Relaxed structures: P63/mmc PdTe(10-10) on C2/m Nb2Se(001)

2 cells of PdTe(10-10) on 2 of Nb2Se(001), with [1-213] along [010]; the film is strained by +4.9% and −4.0% in the plane and −0.9% along its normal. The learned potential PET-MAD placed the film on the substrate, for up to three pairs of terminations. DFT then relaxed up to 6 Å on each side of the interface, with the rest of the substrate held and the rest of the film rigid, and the same atoms of each slab alone.

The interface (32 Nb, 16 Pd, 16 Se and 16 Te atoms), relaxed in r2SCAN+rVV10:
80
Lattice="-6.8528 0 0 -1.7132 -6.9977 0 0 0 44.8" pbc="T T F"
Se -5.144 -5.763 6.715
Se -1.717 -5.763 6.715
Nb -6.857 -3.773 6.935
Nb -3.431 -3.773 6.935
Se -5.143 -1.762 7.107
Se -1.717 -1.762 7.107
Nb -6.855 -6.512 8.757
Nb -3.429 -6.512 8.757
Nb -5.143 -4.078 8.977
Nb -1.717 -4.078 8.977
Nb -6.857 -1.779 9.166
Nb -3.431 -1.779 9.166
Nb -5.14 -6.387 11.083
Nb -1.713 -6.387 11.083
Nb -6.853 -4.156 11.275
Nb -3.426 -4.156 11.275
Nb -5.14 -1.761 11.488
Nb -1.713 -1.761 11.488
Se -6.853 -6.427 13.073
Se -3.426 -6.427 13.073
Se -6.853 -2.426 13.478
Se -3.426 -2.426 13.478
Nb -5.14 -4.428 13.638
Nb -1.713 -4.428 13.638
Nb -6.853 -3.39 15.925
Nb -3.426 -3.39 15.925
Se -5.14 -5.391 16.085
Se -1.713 -5.391 16.085
Se -5.14 -1.39 16.49
Se -1.713 -1.39 16.49
Nb -6.853 -6.056 18.075
Nb -3.426 -6.056 18.075
Nb -5.14 -3.661 18.288
Nb -1.713 -3.661 18.288
Nb -6.851 -1.432 18.481
Nb -3.426 -1.426 18.472
Nb -5.109 -5.976 20.407
Nb -1.724 -5.971 20.392
Nb -6.849 -3.729 20.614
Nb -3.415 -3.734 20.561
Nb -5.126 -1.31 20.749
Nb -1.722 -1.298 20.761
Se -6.842 -6.038 22.345
Se -3.405 -5.941 22.429
Se -6.854 -1.93 22.732
Nb -5.154 -3.988 22.825
Nb -1.675 -3.977 22.839
Se -3.436 -2.049 22.784
Te -6.775 -4.148 25.197
Te -2.398 -0.414 25.345
Pd -4.331 -4.816 26.226
Pd -2.194 -3.095 26.199
Pd -6.451 -6.665 26.416
Pd -7.014 -1.252 26.5
Te -1.999 -5.72 27.41
Te -4.586 -2.214 27.36
Te -5.385 -5.676 28.773
Te -1.203 -2.307 28.773
Pd -3.046 -6.66 29.809
Pd -3.549 -1.329 29.803
Pd -7.778 -4.906 29.888
Pd -5.657 -3.089 29.866
Te -3.295 -4.002 31.053
Te -5.865 -0.503 31.053
Te -6.721 -4.003 32.267
Te -2.438 -0.505 32.267
Pd -6.5 -6.631 33.453
Pd -4.378 -4.877 33.451
Pd -2.218 -3.132 33.453
Pd -6.947 -1.379 33.451
Te -2.015 -5.759 34.545
Te -4.585 -2.26 34.545
Te -5.44 -5.759 35.939
Te -1.157 -2.26 35.939
Pd -3.05 -6.659 36.931
Pd -7.829 -4.861 36.927
Pd -5.62 -3.16 36.931
Pd -3.546 -1.362 36.927
Te -3.296 -4.014 38.102
Te -5.866 -0.515 38.102

The strained slab of P63/mmc PdTe(10-10) alone (16 Pd and 16 Te atoms), relaxed in r2SCAN+rVV10:
32
Lattice="-6.8528 0 0 -1.7132 -6.9977 0 0 0 25.92" pbc="T T F"
Te -6.703 -3.991 6.521
Te -2.42 -0.49 6.521
Pd -6.411 -6.697 7.697
Pd -4.425 -4.777 7.696
Pd -2.127 -3.198 7.697
Pd -6.996 -1.278 7.697
Te -1.991 -5.737 8.651
Te -4.561 -2.238 8.65
Te -5.417 -5.735 10.099
Te -1.135 -2.236 10.099
Pd -3.048 -6.608 11.143
Pd -7.785 -4.857 11.142
Pd -5.618 -3.11 11.143
Pd -3.503 -1.358 11.142
Te -3.273 -3.98 12.355
Te -5.843 -0.481 12.355
Te -6.699 -3.981 13.569
Te -2.416 -0.483 13.569
Pd -6.478 -6.609 14.754
Pd -4.355 -4.855 14.753
Pd -2.196 -3.11 14.754
Pd -6.925 -1.357 14.753
Te -1.993 -5.737 15.847
Te -4.562 -2.238 15.847
Te -5.418 -5.737 17.241
Te -1.135 -2.238 17.241
Pd -3.028 -6.636 18.233
Pd -7.807 -4.839 18.229
Pd -5.598 -3.138 18.233
Pd -3.524 -1.34 18.229
Te -3.274 -3.992 19.404
Te -5.844 -0.493 19.404
